Relaxed structures: Im-3m Mo(110) on Cmcm Fe3Al2Si4(001)

13 cells of Mo(110) on 4 of Fe3Al2Si4(001), with [1-15] along [310]; the film is strained by −0.6% and −3.3% in the plane and +1.4% along its normal. The learned potential PET-MAD placed the film on the substrate, for up to three pairs of terminations. DFT then relaxed up to 6 Å on each side of the interface, with the rest of the substrate held and the rest of the film rigid, and the same atoms of each slab alone.

The strained slab of Im-3m Mo(110) alone (Mo78), relaxed in r2SCAN+rVV10:
78
Lattice="5.431 6.0519 0 -9.0516 6.0519 0 0 0 25.6" pbc="T T F"
Mo 0.818 0.94 7.208
Mo -3.081 2.802 7.208
Mo -0.435 3.267 7.208
Mo 2.211 3.733 7.208
Mo -4.334 5.13 7.208
Mo -1.688 5.595 7.208
Mo 0.957 6.061 7.208
Mo 3.603 6.526 7.208
Mo -5.588 7.457 7.208
Mo -2.942 7.923 7.208
Mo -0.296 8.388 7.208
Mo -4.195 10.25 7.208
Mo -1.549 10.716 7.208
Mo -1.131 1.871 9.393
Mo 1.514 2.337 9.393
Mo -5.031 3.733 9.393
Mo -2.385 4.199 9.393
Mo 0.261 4.664 9.393
Mo 2.907 5.13 9.393
Mo -6.284 6.061 9.393
Mo -3.638 6.526 9.393
Mo -0.992 6.992 9.393
Mo 1.654 7.457 9.393
Mo -4.891 8.854 9.393
Mo -2.246 9.32 9.393
Mo -3.499 11.647 9.393
Mo 0.818 0.94 11.657
Mo -3.081 2.802 11.657
Mo -0.435 3.268 11.657
Mo 2.211 3.733 11.657
Mo -4.334 5.13 11.657
Mo -1.688 5.595 11.657
Mo 0.957 6.061 11.657
Mo 3.603 6.526 11.657
Mo -5.588 7.457 11.657
Mo -2.942 7.923 11.657
Mo -0.296 8.388 11.657
Mo -4.195 10.25 11.657
Mo -1.549 10.716 11.657
Mo -1.131 1.871 13.923
Mo 1.515 2.336 13.923
Mo -5.03 3.733 13.923
Mo -2.384 4.198 13.923
Mo 0.262 4.664 13.923
Mo 2.907 5.13 13.923
Mo -6.283 6.061 13.923
Mo -3.638 6.526 13.923
Mo -0.992 6.992 13.923
Mo 1.654 7.457 13.923
Mo -4.891 8.854 13.923
Mo -2.245 9.319 13.923
Mo -3.498 11.647 13.923
Mo 0.818 0.939 16.176
Mo -3.081 2.801 16.176
Mo -0.435 3.267 16.176
Mo 2.211 3.732 16.176
Mo -4.335 5.129 16.176
Mo -1.689 5.594 16.176
Mo 0.957 6.06 16.176
Mo 3.603 6.525 16.176
Mo -5.588 7.456 16.176
Mo -2.942 7.922 16.176
Mo -0.296 8.387 16.176
Mo -4.195 10.25 16.176
Mo -1.549 10.715 16.176
Mo -1.134 1.872 18.359
Mo 1.512 2.338 18.359
Mo -5.033 3.734 18.359
Mo -2.387 4.2 18.359
Mo 0.259 4.665 18.359
Mo 2.904 5.131 18.359
Mo -6.286 6.062 18.359
Mo -3.641 6.527 18.359
Mo -0.995 6.993 18.359
Mo 1.651 7.458 18.359
Mo -4.894 8.855 18.359
Mo -2.248 9.32 18.359
Mo -3.501 11.648 18.359

The interface (Al24Fe36Mo78Si48), relaxed in r2SCAN+rVV10:
186
Lattice="5.431 6.0519 0 -9.0516 6.0519 0 0 0 40.32" pbc="T T F"
Si 0.017 2.379 6.551
Si -5.414 8.431 6.551
Si -1.793 8.431 6.551
Si 1.828 8.431 6.551
Al -7.237 6.731 7.233
Al -3.617 6.731 7.233
Al 0.004 6.731 7.233
Al 3.624 6.731 7.233
Fe -3.62 4.289 7.695
Fe 0.001 4.289 7.695
Fe 3.621 4.289 7.695
Fe -1.81 10.341 7.695
Si -1.811 3.118 8.659
Si 1.809 3.118 8.659
Si -5.431 5.504 8.689
Si -1.811 5.504 8.689
Si 1.81 5.504 8.689
Si -3.622 9.17 8.659
Si -0.001 9.17 8.659
Si -3.621 11.556 8.689
Fe -0.002 1.771 8.825
Fe -5.433 7.823 8.825
Fe -1.813 7.823 8.825
Fe 1.808 7.823 8.825
Fe -3.623 4.229 10.066
Fe -0.002 4.229 10.066
Fe 3.619 4.229 10.066
Fe -1.812 10.28 10.066
Al -7.242 6.725 10.155
Al -3.622 6.725 10.155
Al -0.001 6.725 10.155
Al 3.619 6.725 10.155
Si 0.001 2.164 11.141
Si -5.43 8.216 11.141
Si -1.81 8.216 11.141
Si 1.811 8.216 11.141
Si -5.432 3.866 11.409
Si -1.811 3.866 11.409
Si 1.81 3.866 11.409
Si -3.621 9.918 11.409
Al -7.241 5.356 12.367
Al -3.621 5.356 12.367
Al 0 5.356 12.367
Al 3.621 5.356 12.367
Fe -1.81 1.812 12.527
Fe -7.241 7.864 12.527
Fe -3.621 7.864 12.527
Fe 0 7.864 12.527
Si 0 0.555 13.764
Si -3.621 2.921 13.764
Si 0 2.921 13.764
Fe -5.431 4.272 13.764
Fe -1.81 4.272 13.764
Fe 1.81 4.272 13.764
Si -5.431 6.607 13.764
Si -1.81 6.607 13.764
Si 1.81 6.607 13.764
Si -5.431 8.973 13.764
Si -1.81 8.973 13.764
Fe -3.621 10.324 13.764
Fe -1.81 1.812 15.001
Fe -7.241 7.864 15.001
Fe -3.621 7.864 15.001
Fe 0 7.864 15.001
Al -7.241 5.356 15.161
Al -3.621 5.356 15.161
Al 0 5.356 15.161
Al 3.621 5.356 15.161
Si -1.816 3.821 16.071
Si -5.424 3.854 16.121
Si -3.601 9.886 16.092
Si 1.783 3.871 16.156
Si -0.003 2.154 16.411
Si -1.761 8.161 16.431
Si 1.811 8.195 16.435
Si -5.468 8.254 16.378
Al -7.221 6.681 17.327
Fe 3.652 4.247 17.436
Al 3.537 6.699 17.433
Al -3.678 6.774 17.363
Fe -0.113 4.211 17.507
Fe -3.555 4.252 17.529
Al 0.194 6.593 17.601
Fe -1.832 10.269 17.574
Si 0.057 9.023 18.51
Si -5.367 5.393 18.645
Si -1.858 5.506 18.62
Si -3.811 9.136 18.625
Si -3.673 11.554 18.605
Fe 0.292 1.823 18.721
Fe -5.663 7.837 18.69
Fe -1.939 7.896 18.704
Si -1.696 3.09 18.833
Si 1.776 3.712 18.796
Fe 1.93 7.879 18.763
Fe 3.682 4.468 19.958
Fe -0.168 4.34 20.149
Si 1.696 5.897 20.126
Fe -3.324 4.224 20.158
Al -1.395 0.942 20.255
Al -3.759 6.632 20.258
Fe -0.741 10.019 20.307
Al -6.98 6.227 20.387
Al -1.081 6.734 20.569
Si 0.919 8.389 20.708
Si -2.729 9.136 20.736
Si 0.794 2.32 20.81
Si -5.415 8.498 20.845
Mo -4.823 4.958 22.442
Mo 1.823 3.717 22.536
Mo -2.198 5.405 22.547
Mo 0.517 5.98 22.535
Mo -0.872 3.175 22.582
Mo 3.136 6.337 22.595
Mo -4.584 10.135 22.625
Mo 0.327 0.804 22.707
Mo -3.401 7.747 22.679
Mo -0.742 8.312 22.657
Mo -2 10.616 22.667
Mo -3.396 2.708 22.786
Mo -6.078 7.252 22.773
Mo -0.182 4.535 24.823
Mo -1.573 1.743 24.925
Mo 1.049 2.225 24.873
Mo -2.819 4.096 24.873
Mo 2.449 5.008 24.854
Mo -6.719 5.917 24.919
Mo -4.078 6.379 24.901
Mo -1.426 6.859 24.88
Mo 1.209 7.322 24.905
Mo -5.341 8.744 24.888
Mo -2.685 9.187 24.908
Mo -0.037 9.658 24.874
Mo -3.958 11.521 24.91
Mo -3.526 2.677 27.144
Mo -0.878 3.148 27.134
Mo 1.764 3.616 27.129
Mo -4.767 5.002 27.145
Mo -2.119 5.47 27.134
Mo 0.516 5.938 27.133
Mo 3.16 6.404 27.148
Mo -6.039 7.334 27.145
Mo -3.389 7.792 27.145
Mo -0.742 8.26 27.144
Mo -4.644 10.127 27.137
Mo -1.989 10.585 27.146
Mo 0.376 0.814 27.151
Mo -1.574 1.745 29.399
Mo 1.072 2.21 29.399
Mo -2.827 4.072 29.399
Mo -0.181 4.538 29.399
Mo 2.465 5.003 29.399
Mo -6.726 5.934 29.399
Mo -4.08 6.4 29.399
Mo -1.434 6.866 29.399
Mo 1.212 7.331 29.399
Mo -5.333 8.728 29.399
Mo -2.688 9.193 29.399
Mo -0.042 9.659 29.399
Mo -3.941 11.521 29.399
Mo 0.375 0.813 31.653
Mo -3.524 2.675 31.653
Mo -0.878 3.141 31.653
Mo 1.768 3.606 31.653
Mo -4.777 5.003 31.653
Mo -2.131 5.468 31.653
Mo 0.515 5.934 31.653
Mo 3.161 6.399 31.653
Mo -6.03 7.33 31.653
Mo -3.384 7.796 31.653
Mo -0.739 8.261 31.653
Mo -4.638 10.124 31.653
Mo -1.992 10.589 31.653
Mo -1.577 1.746 33.836
Mo 1.069 2.212 33.836
Mo -2.83 4.074 33.836
Mo -0.184 4.539 33.836
Mo 2.462 5.005 33.836
Mo -6.729 5.936 33.836
Mo -4.083 6.401 33.836
Mo -1.437 6.867 33.836
Mo 1.209 7.332 33.836
Mo -5.336 8.729 33.836
Mo -2.691 9.194 33.836
Mo -0.045 9.66 33.836
Mo -3.944 11.522 33.836

The interface (Al24Fe36Mo78Si48), relaxed in r2SCAN+rVV10:
186
Lattice="5.431 6.0519 0 -9.0516 6.0519 0 0 0 40.32" pbc="T T F"
Si -0.001 2.243 6.796
Si -5.434 4.209 6.785
Si -1.813 4.209 6.785
Si 1.808 4.209 6.785
Si -5.432 8.294 6.796
Si -1.811 8.294 6.796
Si 1.809 8.294 6.796
Si -3.623 10.261 6.785
Al -7.245 6.695 7.636
Al -3.624 6.695 7.636
Al -0.003 6.695 7.636
Al 3.617 6.695 7.636
Fe -3.621 4.214 8.001
Fe 0 4.214 8.001
Fe 3.62 4.214 8.001
Fe -1.811 10.266 8.001
Fe -0.001 1.758 9.186
Si -1.81 3.074 9.202
Si 1.81 3.074 9.202
Si -5.433 5.482 9.16
Si -1.813 5.482 9.16
Si 1.808 5.482 9.16
Fe -5.432 7.81 9.186
Fe -1.812 7.81 9.186
Fe 1.809 7.81 9.186
Si -3.621 9.126 9.202
Si 0 9.126 9.202
Si -3.623 11.534 9.16
Fe -3.623 4.232 10.422
Fe -0.002 4.232 10.422
Fe 3.618 4.232 10.422
Fe -1.813 10.284 10.422
Al -7.242 6.73 10.556
Al -3.622 6.73 10.556
Al -0.001 6.73 10.556
Al 3.62 6.73 10.556
Si 0.001 2.167 11.535
Si -5.43 8.219 11.535
Si -1.81 8.219 11.535
Si 1.811 8.219 11.535
Si -5.431 3.865 11.79
Si -1.81 3.865 11.79
Si 1.81 3.865 11.79
Si -3.621 9.917 11.79
Al -7.241 5.356 12.748
Al -3.621 5.356 12.748
Al 0 5.356 12.748
Al 3.621 5.356 12.748
Fe -1.81 1.812 12.909
Fe -7.241 7.864 12.909
Fe -3.621 7.864 12.909
Fe 0 7.864 12.909
Si 0 0.555 14.146
Si -3.621 2.921 14.146
Si 0 2.921 14.146
Fe -5.431 4.272 14.146
Fe -1.81 4.272 14.146
Fe 1.81 4.272 14.146
Si -5.431 6.607 14.146
Si -1.81 6.607 14.146
Si 1.81 6.607 14.146
Si -5.431 8.973 14.146
Si -1.81 8.973 14.146
Fe -3.621 10.324 14.146
Fe -3.636 7.866 15.348
Fe -1.787 1.833 15.38
Fe -0.003 7.848 15.373
Fe -7.251 7.886 15.383
Al -3.633 5.317 15.512
Al -7.255 5.356 15.545
Al -0.008 5.35 15.557
Al 3.633 5.364 15.555
Si -5.467 3.835 16.476
Si 1.82 3.889 16.526
Si -3.624 9.907 16.535
Si -1.822 3.854 16.569
Si 0.016 2.24 16.843
Si -1.854 8.224 16.782
Si 1.833 8.233 16.795
Si -5.438 8.271 16.797
Al -3.703 6.721 17.618
Al -7.261 6.728 17.712
Al -0.002 6.787 17.705
Al 3.694 6.763 17.716
Fe -3.727 4.214 17.837
Fe 0.022 4.289 17.941
Fe 3.625 4.26 17.88
Fe -1.798 10.27 17.859
Si -1.926 5.319 18.783
Si -5.447 5.357 19.038
Si 1.856 5.547 19.048
Fe 0.025 1.796 19.12
Si 1.922 3.067 19.148
Fe -1.999 7.735 19.052
Fe -5.299 7.773 19.078
Fe 1.861 7.87 19.088
Si -3.596 11.4 19.228
Si -0.082 9.005 19.316
Si -1.528 3.306 20.09
Si -3.743 9.021 20.118
Fe -3.676 4.092 20.307
Al -0.216 6.627 20.307
Fe -1.792 10.153 20.318
Fe 3.445 4.37 20.401
Al -3.586 6.455 20.356
Al -7.047 6.764 20.359
Al 3.653 6.843 20.35
Fe 0.562 4.287 20.507
Mo -2.706 2.52 22.347
Mo -0.148 2.846 22.348
Mo -2.415 7.824 22.267
Mo 0.164 8.292 22.313
Mo 2.496 3.428 22.407
Mo -1.317 5.292 22.366
Mo 1.351 5.786 22.351
Mo -5.151 7.359 22.398
Mo -3.752 10.07 22.444
Mo -6.48 4.615 22.458
Mo -3.897 5.021 22.534
Mo 3.93 6.119 22.69
Mo -7.94 6.722 22.682
Mo -1.991 3.985 24.64
Mo 0.622 4.437 24.613
Mo -0.596 6.781 24.595
Mo -4.475 8.622 24.644
Mo 1.884 2.111 24.71
Mo -4.625 3.502 24.674
Mo 3.258 4.857 24.727
Mo -5.868 5.858 24.736
Mo -3.224 6.334 24.68
Mo 2.013 7.224 24.69
Mo -1.816 9.103 24.652
Mo -0.788 1.659 24.773
Mo -3.105 11.4 24.77
Mo -0.065 3.045 26.942
Mo 2.589 3.499 26.946
Mo -3.93 4.906 26.942
Mo -1.298 5.367 26.924
Mo 1.324 5.837 26.935
Mo -2.542 7.698 26.92
Mo 0.088 8.161 26.938
Mo -3.802 10.015 26.95
Mo -2.718 2.574 26.955
Mo -6.581 4.431 26.953
Mo 3.983 6.298 26.964
Mo -7.841 6.769 26.972
Mo -5.194 7.228 26.953
Mo -0.746 1.643 29.208
Mo -4.645 3.505 29.208
Mo -1.999 3.97 29.208
Mo 0.647 4.436 29.208
Mo 3.293 4.901 29.208
Mo -5.898 5.832 29.208
Mo -3.252 6.298 29.208
Mo -0.606 6.763 29.208
Mo 2.04 7.229 29.208
Mo -7.151 8.16 29.208
Mo -4.505 8.626 29.208
Mo -1.86 9.091 29.208
Mo -3.113 11.419 29.208
Mo -2.696 2.573 31.461
Mo -0.05 3.039 31.461
Mo 2.596 3.504 31.461
Mo -6.595 4.435 31.461
Mo -3.949 4.901 31.461
Mo -1.303 5.366 31.461
Mo 1.343 5.832 31.461
Mo 3.989 6.297 31.461
Mo -7.848 6.763 31.461
Mo -5.202 7.228 31.461
Mo -2.557 7.694 31.461
Mo 0.089 8.159 31.461
Mo -3.81 10.022 31.461
Mo -0.749 1.644 33.644
Mo -4.648 3.506 33.644
Mo -2.002 3.972 33.644
Mo 0.644 4.437 33.644
Mo 3.29 4.903 33.644
Mo -5.901 5.834 33.644
Mo -3.255 6.299 33.644
Mo -0.609 6.765 33.644
Mo 2.037 7.23 33.644
Mo -7.154 8.161 33.644
Mo -4.508 8.627 33.644
Mo -1.862 9.092 33.644
Mo -3.116 11.42 33.644
